Computed properties of BeLa2As2Te (P-6m2)

BeLa2As2Te was derived from BeLa2P2Se (P-6m2; itself a randomly generated crystal) by replacing P by As, then replacing Se by Te.

How was it computed?
We optimised the atoms and lattice with plane-wave PBEsol in our DFT code, keeping the symmetry. We then ran the hybrid PBE0@PBE (GPAW) on the result. For comparison we relaxed it with the machine-learned potential SevenNet-0.

Computing times, on virtual CPUs of a shared Intel Xeon (Granite Rapids) server
Method | k-points | One run
PBEsol (our DFT code) | 6×6×2 | 41 s on 1 CPU
r2SCAN (our DFT code) | 6×6×2 | 3.3 min on 1 CPU
PBE0@PBE (GPAW) | 4×4×1 | not given
SevenNet-0 | n/a | under 1 s on 1 CPU
One run is the wall time to compute the 6-atom cell from scratch, at fixed geometry with those k-points, plus any analysis of its bands, orbitals and charges, which differs between methods.

A machine-learned potential finds that this structure, once disturbed, distorts and gains at least 67 meV per atom. The PBE0@PBE k-mesh misses a band edge, which was reached by a step of 0.23 eV along the PBEsol bands. Spin-orbit coupling is left out of the properties listed below, though the crystal holds Te.

What does the calculation predict?
Property | Method and value
Band gap (eV) | PBEsol gives 1.13, PBE0@PBE gives 2.55
Formation energy (eV/atom) | PBEsol gives −0.830, SevenNet-0 gives −0.958
Volume per atom (Å³) | PBEsol gives 32.78, SevenNet-0 gives 33.71
Harmonic-mean electron mass (m_e) | PBEsol gives 0.678
Harmonic-mean hole mass (m_e) | PBEsol gives 0.45

In PBEsol the gap is indirect; the valence edge is mainly As p and Te p; the conduction edge is mainly La d. PBEsol in the program GPAW has no result, as it didn't converge within the allowed steps. WC in the program GPAW has no result, as it didn't converge within the allowed steps.

What is known of its stability?
At 0 K, PBEsol finds it unstable against strain.

Where are the atoms?
The crystal is hexagonal, P-6m2 (No. 187), with a = 4.596 Å, c = 10.753 Å. Its sites are Be 1f (2/3, 1/3, 1/2); As 2i (2/3, 1/3, 0.3083); Te 1a (0, 0, 0); La 2h (1/3, 2/3, 0.1973).